Relaxed structures: In2Se3-tet on SnS2

In the stack, the two sheets are strained by up to about 3% to share a cell.

The stack (In14S18Se21Sn9), relaxed in r2SCAN+rVV10:
62
Lattice="10.8201 0 0 -5.4101 9.3705 0 0 0 27.1887" pbc="T T F"
S -0.001 2.08 6.983
S 3.608 2.084 6.984
S 7.211 2.08 6.984
S -1.806 5.204 6.98
S 1.806 5.206 6.979
S 5.413 5.205 6.985
S -3.607 8.33 6.987
S -0.004 8.333 6.982
S 3.606 8.328 6.987
Sn 0 0 8.473
Sn 3.605 0 8.47
Sn 7.213 0.001 8.469
Sn 1.804 3.123 8.462
Sn 5.41 3.123 8.467
Sn 9.017 3.121 8.465
Sn -0.001 6.247 8.455
Sn 3.607 6.248 8.468
Sn 7.212 6.246 8.469
S 0.008 4.165 9.938
S -1.81 7.278 9.948
S 1.791 7.293 9.945
S 1.807 1.045 9.958
S 5.406 1.042 9.958
S 9.021 1.039 9.958
S 3.609 4.173 9.952
S 7.217 4.156 9.954
S 5.408 7.291 9.96
Se 0.307 0.169 13.46
Se 7.264 1.509 13.462
Se 3.4 2.841 13.467
Se -0.471 4.186 13.484
Se 6.492 5.526 13.464
Se 2.635 6.858 13.474
Se -1.231 8.208 13.471
In 4.949 1.062 14.681
In 1.083 2.396 14.68
In 8.032 3.739 14.681
In 4.175 5.075 14.68
In 0.31 6.418 14.682
In -3.557 7.756 14.677
In 3.402 9.095 14.678
Se 4.949 1.064 17.199
Se 1.084 2.401 17.198
Se 8.038 3.74 17.199
Se 4.176 5.078 17.198
Se 0.312 6.419 17.199
Se -3.553 7.757 17.196
Se 3.402 9.096 17.196
In 2.63 0.617 18.87
In 9.585 1.955 18.871
In 5.721 3.294 18.87
In 1.857 4.633 18.871
In -2.008 5.971 18.871
In 4.948 7.31 18.871
In 1.084 8.65 18.87
Se 0.311 0.17 20.162
Se 7.267 1.509 20.164
Se 3.402 2.848 20.163
Se -0.462 4.187 20.163
Se 6.493 5.526 20.163
Se 2.629 6.864 20.163
Se -1.235 8.202 20.163
